Relaxed structures from a DFT study of the Ni vacancy on Si-terminated MnP-type NiSi(101)

They can include metastable forms and reference structures, such as a clean host or a free molecule. Learned potentials proposed many of the starting structures, and made any amorphous part.

A slab (Ni39Si40), relaxed in r2SCAN with the first 32 atoms held:
79
Lattice="6.6881 -7.5596 0 6.6881 7.5596 0 0 0 23" pbc="T T F"
Ni 5.852 -5.679 6.5
Ni 2.508 1.881 6.5
Ni 5.852 1.881 6.5
Ni 9.196 1.881 6.5
Ni 4.18 -1.952 6.558
Ni 7.524 -1.952 6.558
Ni 10.868 -1.952 6.558
Ni 7.524 5.608 6.558
Si 2.508 -0.373 6.713
Si 5.852 -0.373 6.713
Si 9.196 -0.373 6.713
Si 12.54 -0.373 6.713
Si 5.852 -3.469 7.341
Si 9.196 -3.469 7.341
Si 5.852 4.091 7.341
Si 9.196 4.091 7.341
Si 7.524 -5.388 8.06
Si 4.18 2.171 8.06
Si 7.524 2.171 8.06
Si 10.868 2.171 8.06
Si 0.836 -0.925 8.687
Si 4.18 -0.925 8.687
Si 7.524 -0.925 8.687
Si 10.868 -0.925 8.687
Ni 2.508 0.655 8.843
Ni 5.852 0.655 8.843
Ni 9.196 0.655 8.843
Ni 12.54 0.655 8.843
Ni 4.18 -3.178 8.901
Ni 7.524 -3.178 8.901
Ni 4.18 4.381 8.901
Ni 7.524 4.381 8.901
Ni 9.235 -1.603 10.232
Ni 7.494 -5.39 10.335
Ni 2.471 -1.573 10.283
Ni 5.819 -1.557 10.259
Ni 10.855 2.131 10.293
Ni 4.207 2.151 10.318
Ni 5.896 5.989 10.268
Si 5.847 -3.813 10.45
Ni 7.524 2.126 10.351
Si 9.21 -3.868 10.463
Si 5.885 3.732 10.537
Si 9.156 3.731 10.491
Si 5.832 0.638 11.142
Si 9.186 0.564 11.095
Si 12.535 0.632 11.116
Si 2.44 0.662 11.088
Si 7.548 -1.393 11.781
Si 10.935 -1.31 11.849
Si 4.128 -1.206 11.816
Si 7.532 6.329 11.874
Si 4.159 -4.383 12.297
Si 7.497 -4.307 12.536
Ni 5.779 -2.758 12.547
Ni 9.291 -2.813 12.485
Si 4.277 3.211 12.492
Ni 10.82 0.917 12.605
Ni 4.074 1.002 12.607
Si 7.547 3.03 12.559
Ni 5.982 4.723 12.635
Ni 7.497 -6.579 12.704
Ni 2.524 -2.78 12.66
Ni 7.543 0.732 12.656
Ni 5.697 -5.058 13.825
Ni 2.502 2.649 13.893
Ni 4.451 -1.058 14.03
Si 6.829 -1.18 14.113
Ni 10.653 -1.23 14.053
Si 12.451 0.184 14.107
Ni 9.667 2.727 14.133
Ni 7.558 6.362 14.078
Si 2.548 0.331 14.231
Si 5.604 0.975 14.25
Si 9.25 0.474 14.359
Si 4.489 -3.224 14.558
Si 8.827 -2.467 14.69
Ni 7.479 2.018 14.697
Si 7.883 4.231 14.678

A slab (Ni39Si40), relaxed in r2SCAN with the first 32 atoms held:
79
Lattice="6.6881 -7.5596 0 6.6881 7.5596 0 0 0 23" pbc="T T F"
Ni 5.852 -5.679 6.5
Ni 2.508 1.881 6.5
Ni 5.852 1.881 6.5
Ni 9.196 1.881 6.5
Ni 4.18 -1.952 6.558
Ni 7.524 -1.952 6.558
Ni 10.868 -1.952 6.558
Ni 7.524 5.608 6.558
Si 2.508 -0.373 6.713
Si 5.852 -0.373 6.713
Si 9.196 -0.373 6.713
Si 12.54 -0.373 6.713
Si 5.852 -3.469 7.341
Si 9.196 -3.469 7.341
Si 5.852 4.091 7.341
Si 9.196 4.091 7.341
Si 7.524 -5.388 8.06
Si 4.18 2.171 8.06
Si 7.524 2.171 8.06
Si 10.868 2.171 8.06
Si 0.836 -0.925 8.687
Si 4.18 -0.925 8.687
Si 7.524 -0.925 8.687
Si 10.868 -0.925 8.687
Ni 2.508 0.655 8.843
Ni 5.852 0.655 8.843
Ni 9.196 0.655 8.843
Ni 12.54 0.655 8.843
Ni 4.18 -3.178 8.901
Ni 7.524 -3.178 8.901
Ni 4.18 4.381 8.901
Ni 7.524 4.381 8.901
Ni 7.517 -5.417 10.296
Ni 2.513 -1.568 10.273
Ni 5.874 -1.551 10.313
Ni 9.155 -1.571 10.309
Ni 7.529 2.101 10.303
Ni 10.868 2.116 10.297
Ni 4.188 2.152 10.334
Ni 5.862 5.973 10.265
Si 5.834 -3.814 10.448
Si 9.197 3.728 10.443
Si 9.216 -3.832 10.464
Si 5.851 3.725 10.488
Si 2.497 0.649 11.103
Si 5.853 0.641 11.149
Si 9.218 0.597 11.135
Si 12.552 0.604 11.085
Si 4.154 -1.235 11.841
Si 7.536 6.316 11.832
Si 10.902 -1.329 11.854
Si 7.488 -1.303 12.066
Si 7.486 -4.397 12.332
Si 7.581 3.085 12.331
Si 4.151 -4.433 12.35
Ni 9.188 -2.799 12.55
Si 4.232 3.225 12.545
Ni 7.498 -6.611 12.647
Ni 2.49 -2.815 12.607
Ni 5.769 -2.792 12.601
Ni 5.981 4.735 12.628
Ni 7.574 0.852 12.741
Ni 10.937 0.925 12.653
Ni 4.133 0.982 12.672
Ni 5.989 2.465 13.836
Ni 5.864 -4.947 13.917
Ni 2.411 2.594 13.871
Ni 9.201 2.55 13.93
Ni 4.051 -1.217 14.04
Ni 7.565 6.344 14.041
Ni 10.863 -1.231 14.061
Si 5.821 0.153 14.066
Si 9.266 0.278 14.182
Si 12.572 0.307 14.25
Si 2.461 0.374 14.268
Si 7.347 -3.065 14.386
Si 7.534 4.149 14.526
Si 4.115 -3.405 14.593
Si 9.704 -2.98 14.862

A slab (Ni39Si40), relaxed in r2SCAN with the first 32 atoms held:
79
Lattice="6.6881 -7.5596 0 6.6881 7.5596 0 0 0 23" pbc="T T F"
Ni 5.852 -5.679 6.5
Ni 2.508 1.881 6.5
Ni 5.852 1.881 6.5
Ni 9.196 1.881 6.5
Ni 4.18 -1.952 6.558
Ni 7.524 -1.952 6.558
Ni 10.868 -1.952 6.558
Ni 7.524 5.608 6.558
Si 2.508 -0.373 6.713
Si 5.852 -0.373 6.713
Si 9.196 -0.373 6.713
Si 12.54 -0.373 6.713
Si 5.852 -3.469 7.341
Si 9.196 -3.469 7.341
Si 5.852 4.091 7.341
Si 9.196 4.091 7.341
Si 7.524 -5.388 8.06
Si 4.18 2.171 8.06
Si 7.524 2.171 8.06
Si 10.868 2.171 8.06
Si 0.836 -0.925 8.687
Si 4.18 -0.925 8.687
Si 7.524 -0.925 8.687
Si 10.868 -0.925 8.687
Ni 2.508 0.655 8.843
Ni 5.852 0.655 8.843
Ni 9.196 0.655 8.843
Ni 12.54 0.655 8.843
Ni 4.18 -3.178 8.901
Ni 7.524 -3.178 8.901
Ni 4.18 4.381 8.901
Ni 7.524 4.381 8.901
Ni 7.51 -5.417 10.299
Ni 2.53 -1.566 10.27
Ni 5.794 -1.565 10.273
Ni 9.259 -1.577 10.287
Ni 7.532 2.093 10.293
Ni 10.872 2.104 10.306
Ni 4.198 2.172 10.34
Ni 5.82 5.986 10.306
Si 9.209 3.722 10.436
Si 5.821 -3.82 10.462
Si 9.214 -3.837 10.471
Si 5.859 3.733 10.494
Si 5.815 0.643 11.123
Si 9.251 0.579 11.132
Si 12.533 0.607 11.129
Si 2.54 0.663 11.091
Si 7.487 -1.307 11.764
Si 7.556 6.334 11.807
Si 4.14 -1.232 11.876
Si 10.909 -1.36 12.102
Si 7.466 -4.375 12.339
Si 7.611 3.052 12.319
Si 4.156 -4.463 12.37
Ni 9.137 -2.791 12.529
Ni 5.769 -2.796 12.631
Ni 7.54 0.842 12.632
Ni 0.878 0.974 12.617
Si 4.237 3.29 12.6
Ni 6.061 4.735 12.621
Ni 9.181 4.717 12.593
Ni 4.142 1.018 12.708
Ni 10.911 0.864 12.76
Ni 6.034 2.459 13.841
Ni 5.836 -5.01 13.93
Ni 9.074 -4.857 13.934
Ni 9.174 2.482 13.942
Ni 7.525 -1.283 13.968
Ni 7.695 6.349 14.013
Ni 3.944 -1.206 14.062
Si 5.787 0.142 14.132
Si 9.242 0.143 14.154
Si 12.662 0.231 14.159
Si 2.472 0.483 14.331
Si 7.583 4.156 14.502
Si 4.065 -3.42 14.596
Si 7.303 -3.405 14.637
Si 9.543 -2.385 14.807

A slab (Ni39Si40), relaxed in r2SCAN with the first 32 atoms held:
79
Lattice="6.6881 -7.5596 0 6.6881 7.5596 0 0 0 23" pbc="T T F"
Ni 5.852 -5.679 6.5
Ni 2.508 1.881 6.5
Ni 5.852 1.881 6.5
Ni 9.196 1.881 6.5
Ni 4.18 -1.952 6.558
Ni 7.524 -1.952 6.558
Ni 10.868 -1.952 6.558
Ni 7.524 5.608 6.558
Si 2.508 -0.373 6.713
Si 5.852 -0.373 6.713
Si 9.196 -0.373 6.713
Si 12.54 -0.373 6.713
Si 5.852 -3.469 7.341
Si 9.196 -3.469 7.341
Si 5.852 4.091 7.341
Si 9.196 4.091 7.341
Si 7.524 -5.388 8.06
Si 4.18 2.171 8.06
Si 7.524 2.171 8.06
Si 10.868 2.171 8.06
Si 0.836 -0.925 8.687
Si 4.18 -0.925 8.687
Si 7.524 -0.925 8.687
Si 10.868 -0.925 8.687
Ni 2.508 0.655 8.843
Ni 5.852 0.655 8.843
Ni 9.196 0.655 8.843
Ni 12.54 0.655 8.843
Ni 4.18 -3.178 8.901
Ni 7.524 -3.178 8.901
Ni 4.18 4.381 8.901
Ni 7.524 4.381 8.901
Ni 7.513 -5.414 10.284
Ni 2.526 -1.565 10.274
Ni 5.783 -1.573 10.271
Ni 9.237 -1.569 10.271
Ni 7.563 2.129 10.327
Ni 10.859 2.149 10.334
Ni 4.179 2.157 10.332
Ni 5.843 5.958 10.258
Si 9.214 -3.826 10.445
Si 5.809 -3.821 10.493
Si 5.866 3.706 10.486
Si 9.219 3.754 10.534
Si 2.503 0.648 11.114
Si 5.807 0.642 11.109
Si 9.254 0.594 11.14
Si 12.567 0.576 11.055
Si 7.493 -1.283 11.744
Si 7.542 6.3 11.824
Si 4.138 -1.252 11.884
Si 10.894 -1.342 12.013
Si 7.509 -4.359 12.289
Si 7.647 3.078 12.431
Si 4.161 -4.439 12.527
Ni 9.154 -2.789 12.542
Si 4.182 3.245 12.524
Ni 7.48 -6.609 12.609
Ni 5.832 -2.769 12.628
Ni 7.524 0.869 12.591
Ni 11.008 0.864 12.595
Ni 5.944 4.749 12.556
Ni 4.144 0.983 12.703
Ni 9.169 4.725 12.721
Ni 5.95 2.499 13.798
Ni 2.367 2.553 13.844
Ni 6.222 -4.866 14.049
Ni 7.604 -1.183 13.959
Ni 7.444 6.395 14.029
Ni 4.175 -1.209 14.087
Si 5.874 0.257 14.144
Si 9.289 0.332 14.095
Si 2.461 0.291 14.17
Si 12.553 0.435 14.335
Si 7.174 4.273 14.515
Si 7.685 -3.3 14.635
Si 4.55 -3.346 14.691
Ni 10.727 1.975 14.659
Si 9.752 -2.078 14.759

A slab (Ni39Si40), relaxed in r2SCAN with the first 32 atoms held:
79
Lattice="6.6881 -7.5596 0 6.6881 7.5596 0 0 0 23" pbc="T T F"
Ni 5.852 -5.679 6.5
Ni 2.508 1.881 6.5
Ni 5.852 1.881 6.5
Ni 9.196 1.881 6.5
Ni 4.18 -1.952 6.558
Ni 7.524 -1.952 6.558
Ni 10.868 -1.952 6.558
Ni 7.524 5.608 6.558
Si 2.508 -0.373 6.713
Si 5.852 -0.373 6.713
Si 9.196 -0.373 6.713
Si 12.54 -0.373 6.713
Si 5.852 -3.469 7.341
Si 9.196 -3.469 7.341
Si 5.852 4.091 7.341
Si 9.196 4.091 7.341
Si 7.524 -5.388 8.06
Si 4.18 2.171 8.06
Si 7.524 2.171 8.06
Si 10.868 2.171 8.06
Si 0.836 -0.925 8.687
Si 4.18 -0.925 8.687
Si 7.524 -0.925 8.687
Si 10.868 -0.925 8.687
Ni 2.508 0.655 8.843
Ni 5.852 0.655 8.843
Ni 9.196 0.655 8.843
Ni 12.54 0.655 8.843
Ni 4.18 -3.178 8.901
Ni 7.524 -3.178 8.901
Ni 4.18 4.381 8.901
Ni 7.524 4.381 8.901
Ni 7.527 -5.437 10.289
Ni 2.507 -1.582 10.254
Ni 5.842 -1.574 10.258
Ni 9.276 -1.563 10.309
Ni 7.52 2.108 10.294
Ni 10.869 2.126 10.338
Ni 4.182 2.165 10.329
Ni 5.784 5.989 10.307
Si 5.834 -3.847 10.437
Si 9.208 3.704 10.443
Si 9.216 -3.821 10.477
Si 5.842 3.733 10.479
Si 2.543 0.632 11.082
Si 5.803 0.632 11.098
Si 12.509 0.611 11.138
Si 9.249 0.617 11.16
Si 4.162 -1.268 11.816
Si 7.544 -1.262 11.784
Si 7.508 6.304 11.796
Si 10.882 -1.32 12.122
Si 7.51 -4.416 12.311
Si 7.533 3.105 12.328
Si 4.195 -4.397 12.529
Ni 5.872 -2.785 12.514
Ni 9.16 4.746 12.515
Ni 9.113 -2.811 12.6
Ni 0.884 0.912 12.604
Ni 7.474 0.881 12.621
Si 4.18 3.252 12.556
Ni 5.959 4.735 12.612
Ni 4.154 0.961 12.692
Ni 10.918 0.909 12.823
Ni 6.028 -4.978 13.915
Ni 2.404 2.531 13.858
Ni 5.923 2.463 13.854
Ni 9.074 2.508 13.873
Ni 4.031 -1.257 14.043
Ni 7.436 -1.295 14.024
Ni 7.705 6.255 14.044
Si 9.132 0.189 14.072
Si 5.788 0.25 14.246
Si 12.708 0.237 14.152
Si 2.492 0.389 14.327
Si 7.884 -3.382 14.684
Si 7.138 4.137 14.663
Si 2.83 -3.014 14.79
Si 5.55 -2.825 14.778

A slab (Ni39Si40), relaxed in r2SCAN with the first 32 atoms held:
79
Lattice="6.6881 -7.5596 0 6.6881 7.5596 0 0 0 23" pbc="T T F"
Ni 5.852 -5.679 6.5
Ni 2.508 1.881 6.5
Ni 5.852 1.881 6.5
Ni 9.196 1.881 6.5
Ni 4.18 -1.952 6.558
Ni 7.524 -1.952 6.558
Ni 10.868 -1.952 6.558
Ni 7.524 5.608 6.558
Si 2.508 -0.373 6.713
Si 5.852 -0.373 6.713
Si 9.196 -0.373 6.713
Si 12.54 -0.373 6.713
Si 5.852 -3.469 7.341
Si 9.196 -3.469 7.341
Si 5.852 4.091 7.341
Si 9.196 4.091 7.341
Si 7.524 -5.388 8.06
Si 4.18 2.171 8.06
Si 7.524 2.171 8.06
Si 10.868 2.171 8.06
Si 0.836 -0.925 8.687
Si 4.18 -0.925 8.687
Si 7.524 -0.925 8.687
Si 10.868 -0.925 8.687
Ni 2.508 0.655 8.843
Ni 5.852 0.655 8.843
Ni 9.196 0.655 8.843
Ni 12.54 0.655 8.843
Ni 4.18 -3.178 8.901
Ni 7.524 -3.178 8.901
Ni 4.18 4.381 8.901
Ni 7.524 4.381 8.901
Ni 2.52 -1.572 10.248
Ni 9.175 -1.587 10.238
Ni 7.5 -5.435 10.315
Ni 5.833 -1.59 10.259
Ni 4.202 2.135 10.287
Ni 7.543 2.152 10.333
Ni 5.883 6 10.279
Si 9.185 -3.85 10.416
Ni 10.849 2.118 10.354
Si 5.806 -3.858 10.511
Si 5.892 3.731 10.455
Si 9.21 3.742 10.547
Si 2.542 0.618 11.076
Si 5.854 0.623 11.102
Si 9.139 0.608 11.099
Si 12.526 0.63 11.196
Si 4.177 -1.264 11.837
Si 7.483 -1.287 11.809
Si 10.857 -1.31 11.803
Si 7.574 6.296 11.85
Si 4.189 3.165 12.311
Si 7.554 -4.347 12.35
Ni 9.208 -2.764 12.52
Si 7.569 3.187 12.54
Ni 5.829 4.778 12.529
Si 4.069 -4.493 12.552
Ni 2.529 -2.8 12.639
Ni 5.794 -2.841 12.583
Ni 7.479 0.925 12.647
Ni 10.725 0.742 12.684
Ni 4.181 0.947 12.653
Ni 0.96 0.971 12.655
Ni 2.623 2.604 13.926
Ni 5.778 2.616 13.894
Ni 7.409 -1.245 14.021
Ni 7.428 6.437 14.045
Ni 4.358 -1.228 14.055
Si 9.603 -0.798 14.057
Si 12.593 0.549 14.136
Si 2.582 0.218 14.178
Si 5.874 0.402 14.245
Ni 6.6 -4.789 14.284
Si 4.071 4.548 14.412
Ni 11.006 2.109 14.594
Si 4.911 -3.3 14.7
Si 8.108 -3.212 14.776
Si 6.543 4.557 14.78
